Relaxed structures from a DFT study of Mg on Zn's site next to Zn on Ga's site in InGaZnO4 (P2/m); Ga and Zn ordered in rows

They can include metastable forms, forms that only their symmetry keeps from distorting, and reference structures, such as a clean host or a free molecule. Many lattices were held, and may come from another functional. Learned potentials proposed many of the starting structures, and made any amorphous part.

A supercell with the defect (23 Ga, 24 In, 1 Mg, 96 O and 24 Zn atoms, charge -1), relaxed in r2SCAN:
168
Lattice="-6.6269 -7.6318 8.5523 -6.6422 7.5823 -8.6074 -3.3892 -9.5682 -8.6349" pbc="T T T"
Mg -10.029 -1.999 -17.194
O -9.968 -2.049 -15.071
Ga -8.359 -2.926 -14.751
O -13.335 -5.795 -12.835
O -6.705 -5.774 -12.801
O -8.364 -2.918 -12.807
O -9.999 -5.767 -12.713
O -11.646 -2.915 -12.698
O -10.011 -0.076 -12.719
O -8.314 2.806 -12.675
In -11.674 -4.833 -11.702
In -8.361 -4.821 -11.689
In -10.009 -1.963 -11.664
In -6.693 -1.959 -11.678
In -8.353 0.885 -11.664
O -11.687 -6.747 -10.698
O -6.727 -3.869 -10.667
O -8.374 -6.722 -10.564
O -10.011 -3.874 -10.554
O -8.346 -1.034 -10.639
Zn -11.681 -6.743 -8.714
Zn -6.7 -3.849 -8.687
Zn -8.344 -1.007 -8.669
Ga -6.728 -9.597 -8.618
Ga -14.999 -6.754 -8.599
Ga -8.37 -6.739 -8.621
Zn -5.027 -6.705 -8.61
Ga -10.021 -3.882 -8.613
Ga -5.029 -0.995 -8.591
Ga -6.681 1.857 -8.59
O -13.36 -7.751 -8.483
O -6.771 -7.718 -8.441
O -8.403 -4.85 -8.414
O -10.053 -1.996 -8.402
O -6.712 3.741 -8.387
O -9.977 -7.665 -8.325
O -11.628 -4.807 -8.317
O -4.991 -4.735 -8.326
O -6.634 -1.915 -8.282
O -8.287 0.932 -8.28
O -14.953 -6.734 -6.574
O -13.376 -9.634 -6.494
O -6.738 -9.601 -6.463
O -8.394 -6.747 -6.466
O -10.037 -3.894 -6.461
O -11.684 -1.029 -6.454
O -9.962 -9.556 -6.361
O -11.605 -6.705 -6.366
O -5.051 -6.63 -6.41
O -3.404 -3.862 -6.431
O -13.253 -3.841 -6.354
O -5.044 -1.004 -6.429
O -6.692 1.846 -6.437
O -8.349 4.694 -6.441
O -6.631 -3.808 -6.337
O -8.274 -0.963 -6.335
O -9.928 1.884 -6.332
O -4.915 4.753 -6.321
Ga -8.343 -10.524 -6.166
Ga -9.994 -7.671 -6.168
Ga -11.646 -4.822 -6.168
Zn -11.673 -10.548 -6.104
Zn -5.026 -10.514 -6.067
Zn -13.329 -7.691 -6.112
Zn -6.676 -7.656 -6.073
Zn -3.364 -7.657 -6.12
Zn -8.327 -4.814 -6.079
Ga -5.015 -4.79 -6.142
Zn -9.983 -1.959 -6.068
Ga -6.653 -1.929 -6.142
Ga -8.303 0.924 -6.14
Zn -6.637 3.789 -6.06
Zn -3.342 -1.932 -6.04
Zn -4.987 0.93 -6.043
O -8.345 -10.53 -4.225
O -9.997 -7.674 -4.224
O -11.645 -4.828 -4.226
O -5.011 -4.791 -4.191
O -13.29 -1.964 -4.213
O -6.656 -1.938 -4.198
O -8.301 0.92 -4.202
O -9.995 -13.402 -4.087
O -11.645 -10.532 -4.123
O -13.295 -7.675 -4.123
O -6.659 -7.65 -4.087
O -8.302 -4.797 -4.095
O -9.959 -1.942 -4.092
O -3.308 -1.91 -4.06
O -11.616 0.917 -4.058
O -4.96 0.948 -4.065
In -11.667 -12.447 -3.095
In -8.347 -12.434 -3.089
In -10 -9.578 -3.111
In -6.68 -9.564 -3.089
In -11.653 -6.728 -3.105
In -8.328 -6.716 -3.085
In -5.007 -6.704 -3.066
In -13.3 -3.878 -3.109
In -9.978 -3.864 -3.094
In -6.658 -3.849 -3.075
In -3.345 -3.835 -3.066
In -11.631 -1.006 -3.054
In -8.306 -0.993 -3.086
In -4.988 -0.977 -3.066
In -9.953 1.868 -3.063
In -6.637 1.881 -3.068
In -1.664 -0.965 -3.016
In -3.318 1.892 -3.026
O -11.721 -14.347 -2.079
O -6.698 -11.476 -2.084
O -8.36 -8.633 -2.079
O -10.006 -5.782 -2.083
O -11.652 -2.947 -2.086
O -5.021 -2.892 -2.054
O -6.664 -0.041 -2.062
O -8.308 -14.311 -1.972
O -10.002 -11.464 -1.99
O -11.651 -8.63 -1.979
O -13.305 -5.783 -1.977
O -3.373 -5.731 -2.035
O -8.312 -2.901 -1.957
O -9.935 -0.05 -1.969
O -5.036 -8.615 -1.925
O -6.665 -5.754 -1.948
O -1.682 -2.889 -1.924
O -3.341 -0.023 -1.928
Zn -6.689 -11.461 -0.102
Zn -8.331 -8.61 -0.098
Zn -9.971 -5.771 -0.099
Zn -3.355 -5.735 -0.062
Zn -11.612 -2.917 -0.101
Zn -5.001 -2.884 -0.073
Zn -6.641 -0.026 -0.081
Ga -10.007 -11.471 -0.044
Ga -5.03 -8.606 0.008
Ga -6.672 -5.757 -0.003
Ga -8.312 -2.908 -0.014
Ga -1.696 -2.873 0.019
Ga -9.951 -0.058 -0.024
O -9.95 -15.275 0.094
O -8.395 -12.422 0.131
O -10.039 -9.586 0.171
O -11.688 -6.743 0.167
O -5.058 -6.723 0.199
O -6.7 -3.876 0.187
O -11.538 -0.99 0.225
O -8.335 -1.028 0.194
O -1.731 -0.998 0.181
O -6.635 -9.532 0.309
O -8.273 -6.684 0.29
O -9.91 -3.841 0.288
O -3.3 -3.802 0.326
O -4.946 -0.954 0.322
O -6.687 -5.763 2.146
O -8.326 -2.918 2.148
O -8.26 -8.568 2.257
O -9.897 -5.727 2.252
O -4.933 -2.844 2.277
Ga -9.931 -3.842 2.448
Zn -8.327 -12.431 2.5
Ga -6.647 -9.543 2.453
Ga -8.282 -6.691 2.482
Ga -3.312 -3.809 2.47
Zn -4.993 -6.681 2.574
Zn -6.634 -3.836 2.574
O -8.281 -6.688 4.419
In -6.624 -5.734 5.643
O -6.655 -7.683 6.584
